Relaxed structures: Pbam PbZrO3(011) on Pmn21 Cu3AsS4(010)

1 cell of PbZrO3(011) on 2 of Cu3AsS4(010), with [100] along [001]; the film is strained by +3.9% and +2.1% in the plane and −1.9% along its normal. The learned potential PET-MAD placed the film on the substrate, for up to three pairs of terminations. DFT then relaxed up to 6 Å on each side of the interface, with the rest of the substrate held and the rest of the film rigid, and the same atoms of each slab alone.

The interface (16 As, 48 Cu, 72 O, 24 Pb, 64 S and 24 Zr atoms), relaxed in r2SCAN+rVV10:
248
Lattice="6.1074 0 0 0 14.6702 0 0 0 60.48" pbc="T T F"
S 0.669 1.859 7.736
S 0.67 5.47 7.739
S 0.669 9.194 7.736
S 0.67 12.805 7.739
Cu 2.725 1.772 8.454
Cu 2.726 5.554 8.454
Cu 2.725 9.107 8.454
Cu 2.726 12.889 8.454
S 3.825 3.664 8.713
S 3.825 10.999 8.713
As 6.079 3.664 8.82
As 6.079 10.999 8.82
Cu 0.078 7.332 8.946
Cu 0.078 14.667 8.946
S 3.882 7.331 9.053
S 3.882 14.666 9.053
S 0.753 3.672 10.94
Cu 3.032 3.666 10.888
S 0.753 11.007 10.94
Cu 3.032 11.001 10.888
S 0.798 -0.001 11.118
S 0.798 7.334 11.118
As 3.042 7.333 11.132
As 3.042 14.668 11.132
S 3.807 1.86 12.124
Cu 6.064 1.872 12.057
S 3.804 5.471 12.124
Cu 6.062 5.469 12.062
S 3.807 9.195 12.124
Cu 6.064 9.207 12.057
S 3.804 12.806 12.124
Cu 6.062 12.804 12.062
S 0.753 1.839 14.189
Cu 3.01 1.821 14.248
S 0.753 5.497 14.189
Cu 3.01 5.515 14.248
S 0.753 9.174 14.189
Cu 3.01 9.156 14.248
S 0.753 12.832 14.189
Cu 3.01 12.85 14.248
S 3.871 3.668 15.232
S 3.871 11.003 15.232
S 3.833 0 15.34
Cu 6.101 0 15.334
As 0.002 3.668 15.259
S 3.833 7.335 15.34
Cu 6.101 7.335 15.334
As 0.002 11.003 15.259
S 0.779 3.668 17.349
S 0.779 11.003 17.349
As 3.055 0 17.43
Cu 3.048 3.668 17.355
As 3.055 7.335 17.43
Cu 3.048 11.003 17.355
S 0.817 0 17.457
S 0.817 7.335 17.457
Cu 6.064 1.847 18.441
Cu 6.064 5.488 18.441
Cu 6.064 9.182 18.441
Cu 6.064 12.823 18.441
S 3.807 1.829 18.5
S 3.807 5.506 18.5
S 3.807 9.164 18.5
S 3.807 12.841 18.5
S 0.753 1.839 20.572
Cu 3.01 1.821 20.631
S 0.753 5.497 20.572
Cu 3.01 5.515 20.631
S 0.753 9.174 20.572
Cu 3.01 9.156 20.631
S 0.753 12.832 20.572
Cu 3.01 12.85 20.631
As 0.002 3.668 21.642
S 3.871 3.668 21.615
As 0.002 11.003 21.642
S 3.871 11.003 21.615
S 3.833 0 21.723
Cu 6.101 0 21.717
S 3.833 7.335 21.723
Cu 6.101 7.335 21.717
S 0.779 3.668 23.732
Cu 3.048 3.668 23.738
S 0.779 11.003 23.732
Cu 3.048 11.003 23.738
S 0.817 0 23.84
As 3.055 0 23.813
S 0.817 7.335 23.84
As 3.055 7.335 23.813
Cu 6.064 1.847 24.824
Cu 6.064 5.488 24.824
Cu 6.064 9.182 24.824
Cu 6.064 12.823 24.824
S 3.807 1.829 24.883
S 3.807 5.506 24.883
S 3.807 9.164 24.883
S 3.807 12.841 24.883
S 0.785 9.13 26.934
S 0.702 1.913 26.977
Cu 2.982 1.869 27.02
S 0.7 5.435 26.978
Cu 2.964 5.51 27.009
Cu 3.031 9.159 27.015
S 0.76 12.837 26.975
Cu 2.998 12.824 26.998
S 3.91 11.009 27.925
S 3.813 3.71 28.014
S 3.91 7.33 27.998
As 0.056 10.962 28.032
S 3.887 14.649 27.953
Cu 0.066 0.037 28.146
Cu 0.087 7.3 28.156
As 0.031 3.674 28.296
As 3.188 0.074 30.048
Cu 3.074 11.14 30.039
As 3.219 7.456 30.105
S 0.813 11.019 30.11
Cu 3.023 3.815 30.207
S 0.917 0.1 30.308
S 0.954 7.451 30.281
S 4.214 1.907 30.727
S 3.97 9.297 31.016
S 4.129 5.694 31.14
S 3.964 12.919 31.203
Cu 0.094 12.913 31.325
Cu 0.059 9.201 31.468
Cu 0.23 1.824 31.62
S 1.242 3.84 31.653
Cu 0.226 5.861 31.721
O 1.094 11.902 32.653
O 4 3.654 33.274
Pb 3.321 1.535 33.422
O 5.697 1.416 33.468
O 6.027 9.058 33.522
Zr 2.746 5.147 33.573
Pb 2.272 8.726 33.602
Zr 2.612 12.585 33.641
O 1.014 6.456 33.702
O 3.974 6.606 34.243
O 4.325 13.617 34.44
O 3.021 10.938 34.711
O 1.439 13.711 34.734
Pb 5.811 3.462 34.847
Zr 5.661 7.484 34.898
Pb 5.59 10.927 34.936
Zr 5.925 0.165 35.055
O 2.295 4.268 35.289
O 4.149 1.692 35.67
O 1.011 1.707 35.935
O 1.524 8.65 35.855
O 4.586 8.938 36.029
O 6.091 6.291 36.529
Zr 2.741 2.796 36.722
Zr 2.74 10.138 36.733
Pb 2.352 6.45 36.774
Pb 3.183 13.809 36.803
O 5.573 14.058 36.967
O 1.199 11.366 37.312
O 4.224 11.518 37.284
O 4.247 3.952 37.597
O 1.224 3.812 37.865
O 2.6 1.288 38.174
Pb 0.091 1.541 38.323
Zr 5.708 5.177 38.318
Pb 5.445 8.758 38.313
Zr 5.889 12.519 38.315
O 3.047 9.108 38.515
O 1.385 6.487 38.912
O 4.456 6.662 39.035
O 4.083 13.552 39.291
O 1.039 13.732 39.408
O 5.485 11.101 39.808
Zr 2.83 0.363 40.008
Pb 2.342 3.985 40.005
Zr 2.645 7.693 40.01
Pb 3.094 11.45 40.015
O 5.975 4.291 40.185
O 1.235 1.803 40.539
O 4.271 1.662 40.684
O 1.209 8.822 40.941
O 4.279 8.698 41.086
O 2.925 6.199 41.441
Zr 5.699 2.8 41.618
Pb 5.394 6.503 41.619
Zr 5.881 10.128 41.618
Pb 0.041 13.71 41.619
O 2.431 14.055 41.815
O 4.099 11.439 42.216
O 1.028 11.607 42.337
O 1.395 3.834 42.593
O 4.437 4.003 42.713
O 6.104 1.381 43.11
Pb 2.391 1.734 43.316
Zr 2.652 5.314 43.308
Pb 3.142 8.941 43.309
Zr 2.836 12.643 43.312
O 5.608 9.239 43.484
O 4.246 6.753 43.84
O 1.211 6.612 43.987
O 4.264 13.783 44.244
O 1.196 13.641 44.389
O 2.558 11.152 44.745
Zr 5.708 0.408 44.92
Pb 5.445 3.988 44.916
Zr 5.889 7.75 44.918
Pb 0.091 11.442 44.925
O 3.047 4.339 45.117
O 1.385 1.718 45.514
O 4.456 1.892 45.638
O 4.083 8.782 45.894
O 1.039 8.963 46.01
O 5.485 6.331 46.411
Zr 2.645 2.923 46.612
Pb 3.094 6.681 46.617
Zr 2.83 10.264 46.61
Pb 2.342 13.886 46.607
O 5.975 14.192 46.788
O 1.192 11.65 47.062
O 4.228 11.574 47.381
O 4.351 3.892 47.582
O 1.284 4.087 47.605
O 3.001 1.417 48.071
Pb 5.331 1.581 48.094
Pb 0.079 8.91 48.101
Zr 5.83 5.356 48.202
Zr 5.753 12.689 48.236
O 2.406 9.199 48.369
O 3.927 6.411 48.849
O 0.955 6.86 48.802
O 1.57 13.651 48.975
O 4.596 13.923 49.331
O 0.084 11.328 49.748
Pb 2.963 4.473 49.765
Zr 2.75 0.486 50.015
Zr 2.601 7.847 50.043
Pb 2.531 11.854 49.961
O 5.7 4.479 50.132
O 1.227 1.642 50.592
O 4.205 8.836 50.74
O 4.203 1.772 50.795
O 1.217 8.914 51.111
Zr 5.875 2.79 51.229
O 2.286 6.166 51.2
Zr 5.678 10.041 51.2
O 2.918 13.679 51.427
Pb 5.093 13.56 51.901
Pb 0.231 5.946 52.035
O 5.144 11.441 52.43
O 0.163 3.835 52.786

The strained slab of Pbam PbZrO3(011) alone (72 O, 24 Pb and 24 Zr atoms), relaxed in r2SCAN+rVV10:
120
Lattice="6.1074 0 0 0 14.6702 0 0 0 34.56" pbc="T T F"
O 2.272 11.581 6.964
O 3.429 3.97 7.36
Pb 2.224 9.473 7.725
Pb 3.472 1.842 7.868
O 5.659 1.74 8.316
O 0.167 9.261 8.549
Zr 2.68 12.63 8.508
Zr 2.872 5.386 8.554
O 1.216 6.501 8.645
O 4.327 6.605 9.024
O 4.349 13.656 8.952
O 1.216 13.757 9.163
O 2.85 10.942 9.608
Zr 5.814 0.265 9.724
Zr 5.943 7.586 9.703
Pb 6.002 3.555 9.808
O 2.358 4.106 10.01
Pb 5.595 10.961 9.999
O 3.97 1.548 10.378
O 0.891 1.757 10.777
O 1.485 8.569 10.942
O 4.623 9.015 10.898
O 0.039 6.226 11.373
Zr 2.802 2.739 11.514
Zr 2.719 10.069 11.542
Pb 2.362 6.514 11.64
Pb 3.217 13.824 11.657
O 5.54 14.017 11.669
O 1.14 11.337 12.116
O 4.191 11.543 12.154
O 4.333 3.846 12.372
O 1.256 3.768 12.681
O 2.617 1.207 12.955
Pb 0.107 1.536 13.14
Zr 5.724 5.172 13.135
Pb 5.461 8.753 13.131
Zr 5.905 12.514 13.133
O 3.063 9.103 13.332
O 1.401 6.482 13.729
O 4.472 6.657 13.852
O 4.099 13.547 14.109
O 1.055 13.727 14.225
O 5.501 11.096 14.626
Zr 2.846 0.358 14.825
Pb 2.358 3.98 14.822
Zr 2.661 7.688 14.827
Pb 3.11 11.445 14.832
O 5.991 4.286 15.002
O 1.251 1.798 15.356
O 4.287 1.657 15.502
O 1.225 8.817 15.759
O 4.295 8.693 15.903
O 2.941 6.194 16.258
Zr 5.715 2.795 16.435
Pb 5.41 6.498 16.436
Zr 5.897 10.123 16.436
Pb 0.057 13.705 16.437
O 2.447 14.05 16.632
O 4.115 11.434 17.033
O 1.044 11.602 17.154
O 1.411 3.829 17.411
O 4.453 3.998 17.531
O 0.013 1.375 17.927
Pb 2.407 1.729 18.133
Zr 2.668 5.309 18.125
Pb 3.158 8.936 18.126
Zr 2.852 12.638 18.129
O 5.624 9.234 18.301
O 4.262 6.748 18.657
O 1.227 6.607 18.804
O 4.28 13.778 19.061
O 1.212 13.636 19.206
O 2.575 11.147 19.562
Zr 5.724 0.403 19.737
Pb 5.461 3.983 19.733
Zr 5.905 7.745 19.735
Pb 0.107 11.437 19.742
O 3.063 4.333 19.934
O 1.401 1.713 20.332
O 4.472 1.887 20.455
O 4.099 8.777 20.711
O 1.055 8.958 20.828
O 5.501 6.326 21.228
Zr 2.661 2.918 21.43
Pb 3.11 6.676 21.435
Zr 2.846 10.259 21.427
Pb 2.358 13.881 21.425
O 5.991 14.187 21.605
O 1.208 11.645 21.879
O 4.244 11.569 22.198
O 4.367 3.887 22.4
O 1.3 4.082 22.423
O 3.017 1.412 22.888
Pb 5.347 1.576 22.912
Pb 0.095 8.905 22.918
Zr 5.846 5.351 23.019
Zr 5.769 12.684 23.053
O 2.422 9.194 23.187
O 0.971 6.855 23.619
O 3.943 6.406 23.667
O 1.586 13.646 23.793
O 4.612 13.917 24.148
Pb 2.979 4.468 24.583
O 0.1 11.323 24.565
Zr 2.766 0.48 24.832
Pb 2.547 11.849 24.778
O 5.716 4.474 24.949
Zr 2.617 7.842 24.86
O 1.243 1.637 25.409
O 4.219 1.767 25.612
O 4.221 8.831 25.558
O 1.233 8.909 25.928
Zr 5.891 2.785 26.046
O 2.302 6.161 26.017
Zr 5.694 10.036 26.018
O 2.934 13.674 26.244
Pb 5.109 13.555 26.718
Pb 0.247 5.941 26.852
O 5.16 11.436 27.248
O 0.179 3.83 27.603
